Relaxed point defects in BaSrTi2O6 (I4mm)

Each is one defect in a periodic cell, named by the atoms that it adds and removes. Nearby atoms may have rearranged, and its site needn't be the most stable one. Unless it was free, the lattice is the bulk crystal's, which may come from another functional.

One Ba vacancy (Ba5O36Sr6Ti12), loosely relaxed in r2SCAN:
59
Lattice="2.7871 -8.3613 -4.0103 8.3613 -2.7871 4.0103 -2.7871 -8.3613 4.0103" pbc="T T T"
Ti 2.789 -11.325 -2.108
O 6.757 -9.769 -1.969
O 2.523 -9.397 -2.019
O 3.982 -9.683 -1.881
O 4.139 -6.968 -1.863
Sr 2.762 -13.981 0.024
O 0.075 -13.91 0.05
Ba 5.529 -11.151 0.035
O 0.119 -8.424 -0.045
Ba 5.583 -5.56 0.02
O 0.047 -2.897 0.049
O 5.569 -13.958 0.114
Ba -0.002 -11.157 0.075
O 2.749 -11.224 0.112
O 8.295 -11.141 0.093
O 5.56 -8.362 0.113
O 2.753 -5.594 0.119
Sr 2.76 -8.302 0.167
Ti 0.02 -14.045 1.905
Ti 2.812 -16.644 1.957
O 4.116 -15.32 2.038
O 9.652 -15.177 2.005
Ti 5.645 -13.903 2.005
O 7.129 -12.646 2.009
O -1.382 -12.501 2.039
Ti 2.763 -11.167 1.992
Ti 8.266 -10.988 2.002
O 9.638 -9.651 2.01
Ti 5.514 -8.325 1.985
O -1.364 -6.921 1.982
Ti 2.777 -5.589 1.985
Ti 8.404 -5.591 2.037
O 6.893 -15.395 2.141
O 1.4 -12.575 2.103
O 4.259 -12.509 2.116
O 1.352 -9.787 2.115
O 6.876 -9.834 2.12
O 4.135 -9.74 2.06
Ti -0.093 -8.371 2.117
O 1.386 -6.984 2.093
O 4.179 -6.96 2.101
O 6.953 -7.013 2.069
O 1.377 -4.207 2.104
O 4.151 -4.215 2.105
O 6.899 -4.234 2.088
Ti 5.643 -2.883 2.088
Sr 5.588 -16.713 3.998
Sr 0.054 -11.19 3.984
Ba 8.339 -8.399 4.031
Sr 5.544 -5.612 3.951
O 5.564 -13.924 4.104
Sr 5.51 -11.172 4.097
Ba 2.763 -8.404 4.058
O 5.528 -8.374 4.12
O -0.038 -8.326 4.058
O 2.783 -11.162 4.158
O 6.946 -12.518 6.007
Ti 5.5 -8.466 6.036
O 4.115 -9.743 6.09

One Ba vacancy (Ba5O36Sr6Ti12, charge +2), loosely relaxed in r2SCAN:
59
Lattice="2.7871 -8.3613 -4.0103 8.3613 -2.7871 4.0103 -2.7871 -8.3613 4.0103" pbc="T T T"
O 4.01 -9.678 -2.107
O 2.639 -9.358 -2.096
O 6.811 -9.821 -1.998
Ti 2.768 -11.366 -1.925
Ti 5.653 -8.279 -1.888
O 4.185 -6.942 -1.946
Ti 2.818 -5.673 -1.915
O 2.751 -11.146 -0.058
O 0.096 -8.441 -0.129
O -0.003 -13.907 0.019
O 8.343 -11.205 0.038
O 5.49 -8.397 -0.008
O 2.749 -5.617 0.009
Sr 2.813 -2.837 0.037
Ba -0.007 -11.151 0.105
Ba 5.543 -11.158 0.066
Sr 8.412 -8.288 0.109
Ba -0.031 -5.603 0.059
Ba 5.583 -5.565 0.071
Sr 2.754 -13.994 0.152
Sr 2.739 -8.313 0.229
O 7.107 -12.638 1.94
O 9.653 -15.251 1.999
O 1.373 -12.557 2.045
O 4.183 -12.553 2.001
Ti 8.27 -10.979 2.037
O 4.125 -9.763 2.013
O 6.902 -9.8 2.031
O 9.653 -9.68 1.984
O 4.14 -6.984 2.043
O 6.921 -7.014 1.998
O 9.706 -6.927 2.046
O 1.393 -4.182 2.01
O 6.909 -4.212 2.007
O 6.921 -15.378 2.055
O 4.168 -15.339 2.052
Ti 5.667 -13.907 2.118
Ti 2.793 -11.155 2.147
O 1.342 -9.771 2.07
Ti 5.523 -8.317 2.131
O 1.344 -6.994 2.056
Ti 2.803 -5.582 2.12
O 4.154 -4.23 2.055
Ti -0.054 -8.356 2.231
Ti 8.386 -5.513 2.207
Ti 5.642 -2.832 2.202
O 5.579 -13.883 3.986
O 2.789 -11.169 4.015
O 5.532 -8.392 3.994
O 2.75 -5.603 4.007
Sr 5.538 -5.631 4.022
O 8.273 -5.639 4.041
Ba 2.779 -8.393 4.105
O -0.005 -8.346 4.062
Sr 5.553 -11.15 4.188
O 6.941 -12.541 6.037
O 4.107 -9.759 6.049
O 6.947 -9.749 5.985
Ti 5.528 -8.48 6.218

One Ba vacancy (Ba5O36Sr6Ti12, charge +1, atomic moments summing to 0.9 μB), loosely relaxed in r2SCAN:
59
Lattice="2.7871 -8.3613 -4.0103 8.3613 -2.7871 4.0103 -2.7871 -8.3613 4.0103" pbc="T T T"
O 4.01 -9.658 -2.155
O 2.711 -9.31 -2.188
Ti 2.753 -11.386 -1.957
O 6.81 -9.811 -1.997
O 4.192 -6.942 -1.959
Ti 2.819 -5.697 -1.914
O 2.731 -11.043 -0.115
O 0.119 -8.461 -0.136
O 0.003 -13.922 0.018
O 8.348 -11.22 0.049
O 5.476 -8.41 -0.018
O 2.752 -5.604 0.005
Sr 2.87 -2.861 0.022
Ba -0.026 -11.164 0.135
Ba 5.546 -11.16 0.074
Sr 8.427 -8.282 0.129
Ba -0.018 -5.623 0.056
Ba 5.582 -5.568 0.079
Sr 2.757 -13.991 0.165
Sr 2.732 -8.313 0.265
O 7.116 -12.641 1.947
O 9.641 -15.249 2.004
O 1.382 -12.563 2.027
O 4.18 -12.54 1.982
Ti 8.256 -10.979 2.047
O 4.117 -9.757 2.018
O 6.884 -9.814 2.046
O 9.65 -9.688 1.981
O 4.138 -6.988 2.035
O 6.926 -7.033 1.998
O 9.709 -6.918 2.05
O 1.373 -4.186 2.018
O 4.139 -4.218 2.049
O 6.891 -4.221 2.024
Ti 2.891 -16.632 2.129
O 6.908 -15.377 2.069
O 4.173 -15.333 2.069
Ti 5.669 -13.902 2.131
O 1.339 -9.771 2.09
Ti 5.527 -8.323 2.138
O 1.35 -6.988 2.052
Ti 2.799 -5.599 2.132
Ti 2.792 -11.154 2.156
Ti -0.059 -8.364 2.244
Ti 8.409 -5.521 2.192
Ti 5.645 -2.849 2.212
O 5.568 -13.872 3.992
O 2.787 -11.174 4.018
O 5.528 -8.386 3.993
Sr 5.52 -5.65 4.021
O 2.758 -5.604 4.008
O 8.268 -5.634 4.043
Ba 2.776 -8.388 4.111
O -0.014 -8.322 4.065
Sr 5.538 -11.163 4.201
O 6.928 -12.52 6.039
O 6.944 -9.739 5.974
O 4.108 -9.766 6.053
Ti 5.522 -8.495 6.223

One Ba vacancy (Ba5O36Sr6Ti12, charge +1, atomic moments summing to 0.8 μB), loosely relaxed in HSE06:
59
Lattice="2.7871 -8.3613 -4.0103 8.3613 -2.7871 4.0103 -2.7871 -8.3613 4.0103" pbc="T T T"
O 4.012 -9.676 -2.187
O 2.748 -9.321 -2.204
O 6.804 -9.794 -2.002
O 4.18 -6.931 -1.959
Ti 2.748 -11.418 -1.949
Ti 2.828 -5.725 -1.903
O 2.721 -11.035 -0.151
O -0.003 -13.915 0.009
O 8.341 -11.214 0.041
O 5.471 -8.411 -0.037
Ba -0.014 -5.627 0.049
O 2.754 -5.598 -0.012
Sr 2.894 -2.9 0.027
Ba -0.02 -11.158 0.146
Ba 5.528 -11.165 0.066
Sr 8.431 -8.263 0.137
Ba 5.579 -5.576 0.08
Sr 2.767 -13.998 0.195
Sr 2.713 -8.332 0.289
O 7.106 -12.633 1.937
O 9.645 -15.252 2.005
O 1.397 -12.55 2.019
O 4.175 -12.533 1.97
Ti 8.243 -10.967 2.049
O 4.113 -9.753 2.01
O 6.893 -9.803 2.038
O 9.648 -9.676 1.975
O 1.357 -6.984 2.04
O 4.14 -6.982 2.036
O 6.915 -7.03 1.992
O 9.689 -6.897 2.039
O 1.362 -4.2 2.027
O 4.135 -4.211 2.046
O 6.89 -4.206 2.026
Ti 2.913 -16.64 2.149
O 6.908 -15.357 2.065
O 4.168 -15.332 2.069
Ti 5.682 -13.901 2.147
O 1.327 -9.762 2.098
Ti 2.79 -5.614 2.149
Ti 2.801 -11.166 2.176
Ti 5.523 -8.317 2.151
Ti 8.419 -5.53 2.226
Ti 5.655 -2.87 2.235
Ti -0.064 -8.372 2.282
O 8.474 -11.245 3.836
O 5.573 -13.852 3.972
O 2.794 -11.177 4.001
O 5.526 -8.374 3.976
Sr 5.517 -5.66 4.03
O 2.765 -5.607 3.991
O 8.261 -5.648 4.041
Ba 2.772 -8.399 4.11
O -0.011 -8.301 4.053
Sr 5.533 -11.161 4.23
O 6.946 -9.724 5.979
O 6.923 -12.516 6.051
O 4.114 -9.76 6.051
Ti 5.52 -8.513 6.243

One Ba vacancy (Ba5O36Sr6Ti12), loosely relaxed in HSE06:
59
Lattice="2.7871 -8.3613 -4.0103 8.3613 -2.7871 4.0103 -2.7871 -8.3613 4.0103" pbc="T T T"
Ti 2.794 -11.335 -2.144
O 6.749 -9.737 -1.955
O 2.55 -9.423 -1.996
O 3.981 -9.695 -1.869
O 4.139 -6.953 -1.877
Sr 2.754 -13.981 -0.005
Ba 5.529 -11.15 0.023
O 0.109 -8.421 -0.022
O 0.057 -2.902 0.049
O 5.577 -13.952 0.139
O 0.076 -13.911 0.065
Ba -0.013 -11.16 0.064
O 2.758 -11.224 0.138
O 8.294 -11.135 0.118
O 5.548 -8.351 0.136
O 2.765 -5.586 0.144
Sr 2.742 -8.3 0.165
Ti 2.809 -16.64 1.913
Ti 0.01 -14.066 1.878
O 4.111 -15.325 2.043
O 9.668 -15.169 2.017
Ti 5.64 -13.904 1.977
O 7.12 -12.633 2.028
O -1.382 -12.5 2.041
Ti 2.754 -11.179 1.964
Ti 8.246 -10.977 1.994
O 9.649 -9.659 2.03
Ti 5.501 -8.318 1.964
O -1.359 -6.923 1.991
Ti 2.769 -5.593 1.968
O 6.891 -15.388 2.15
O 1.401 -12.557 2.11
O 4.266 -12.508 2.131
O 1.364 -9.787 2.113
O 6.885 -9.823 2.124
O 4.149 -9.735 2.072
Ti -0.112 -8.379 2.082
O 1.397 -6.972 2.091
O 4.183 -6.959 2.109
O 6.954 -7.009 2.084
O 1.386 -4.206 2.11
O 4.162 -4.21 2.121
O 6.899 -4.227 2.106
Ti 5.647 -2.905 2.074
Sr 5.539 -5.622 3.946
Sr 5.58 -16.725 3.978
Ba 2.792 -13.921 4.019
Sr 0.062 -11.182 3.962
Ba 2.76 -8.405 4.044
Ba 8.34 -8.409 4.025
O 5.553 -13.929 4.128
Sr 5.502 -11.186 4.077
O -0.033 -8.316 4.052
O 2.784 -11.16 4.192
O 5.529 -8.369 4.151
Ti 5.621 -13.978 6.015
O 6.957 -12.516 6.011
Ti 5.482 -8.479 6.015
O 4.123 -9.737 6.101

One Ba vacancy (Ba5O36Sr6Ti12, charge -2), relaxed in HSE06:
59
Lattice="2.7871 -8.3613 -4.0103 8.3613 -2.7871 4.0103 -2.7871 -8.3613 4.0103" pbc="T T T"
O 4.182 -9.801 -1.96
O 4.187 -6.964 -1.956
Ti 2.834 -11.066 -1.908
Ti 5.54 -8.311 -1.899
Ti 2.805 -5.58 -1.899
O 2.768 -11.152 -0.036
O 8.328 -11.158 0.004
O 5.556 -8.369 -0.031
O 2.775 -5.591 -0.021
Sr 2.795 -13.916 0.116
Ba 0.01 -11.142 0.077
Ba 5.584 -11.144 0.073
Sr 2.796 -8.34 0.125
Sr 8.396 -8.346 0.13
Ba 0.009 -5.575 0.078
Ba 5.58 -5.566 0.079
Sr 2.808 -2.754 0.139
O 4.14 -15.35 2.007
O 9.703 -15.371 2.02
O 6.935 -15.344 2.033
O 1.373 -12.577 2.011
O 4.136 -12.57 1.983
O 6.939 -12.581 1.999
O 9.707 -12.589 2.032
O 1.368 -9.768 2.028
O 4.143 -9.777 2
O 6.949 -9.745 1.995
O 1.35 -7.003 2.027
O 4.129 -7.001 1.99
O 6.933 -6.983 2.028
O 9.724 -6.995 2.007
O 1.383 -4.188 2.007
O 4.155 -4.219 2.029
O 6.948 -4.21 2.001
O 4.172 -1.442 2.005
Ti 5.627 -13.926 2.139
Ti 2.819 -11.132 2.136
Ti 8.48 -11.132 2.102
O 9.719 -9.754 2.054
Ti 5.632 -8.35 2.136
Ti 2.829 -5.552 2.132
Ti -0.019 -8.342 2.205
Ti 8.387 -5.466 2.204
Ti 5.666 -2.737 2.204
O 8.35 -16.707 4.017
O 5.555 -13.931 3.982
O 2.79 -11.167 3.975
O 8.335 -11.161 3.958
O 0.017 -8.381 4.013
O 5.557 -8.389 3.975
O 2.766 -5.596 3.985
O 8.343 -5.615 4.017
Ba 2.801 -8.361 4.088
Sr 5.623 -11.135 4.161
Sr 5.629 -5.552 4.151
O 6.963 -12.573 6.009
O 4.153 -9.761 6.01
O 6.954 -9.768 5.996
Ti 5.631 -8.41 6.216

One Ba vacancy (Ba5O36Sr6Ti12, charge -1, atomic moments summing to 0.8 μB), loosely relaxed in HSE06:
59
Lattice="2.7871 -8.3613 -4.0103 8.3613 -2.7871 4.0103 -2.7871 -8.3613 4.0103" pbc="T T T"
Ti 2.854 -11.048 -1.912
O 4.177 -9.79 -1.947
Ti 5.575 -8.311 -1.917
O 1.364 -6.966 -1.948
Ti 2.827 -5.595 -1.917
O 2.775 -11.173 -0.034
O 8.347 -11.166 0.004
O 5.559 -8.358 -0.043
Ba 0.024 -5.56 0.045
O 2.783 -5.606 -0.025
Sr 2.784 -13.921 0.092
Ba 0.001 -11.129 0.087
Ba 5.597 -11.127 0.059
Sr 2.833 -8.333 0.071
Ba 5.577 -5.573 0.083
Sr 8.36 -8.334 0.168
Sr 2.821 -2.795 0.155
O 4.156 -15.354 1.995
O 1.419 -15.302 2.025
O 6.958 -15.342 2.008
O 1.373 -12.56 2.007
O 4.145 -12.578 1.982
O 6.929 -12.578 1.997
O 1.386 -9.754 2.002
O 4.156 -9.789 1.995
O 6.958 -9.739 1.984
O 4.102 -7.021 1.992
O 6.926 -6.972 2.034
O 9.714 -6.955 2.044
O 1.405 -4.17 1.982
O 4.168 -4.229 2.037
O 6.945 -4.208 1.988
O 4.203 -1.437 2.021
Ti 5.589 -13.879 2.131
O 9.688 -12.619 2.054
Ti 2.839 -11.153 2.122
Ti 8.483 -11.127 2.106
Ti 5.621 -8.347 2.14
O -1.429 -7.002 2.063
O 1.266 -6.97 2.056
Ti 2.828 -5.534 2.128
O -1.413 -4.31 2.05
Ti 0.067 -8.434 2.203
Ti 8.385 -5.466 2.215
Ti 5.686 -2.745 2.211
O 8.287 -16.681 4.029
O 5.559 -13.937 3.964
O 2.788 -11.164 3.956
O 8.321 -11.15 3.966
O 0.039 -8.442 4.019
O 5.567 -8.399 3.979
O 2.761 -5.591 3.98
O 8.317 -5.599 4.027
Sr 5.614 -11.134 4.116
Ba 2.811 -8.363 4.084
Sr 5.637 -5.514 4.124
O 6.942 -12.515 6.002
O 4.213 -9.785 5.991
Ti 5.508 -8.29 6.22
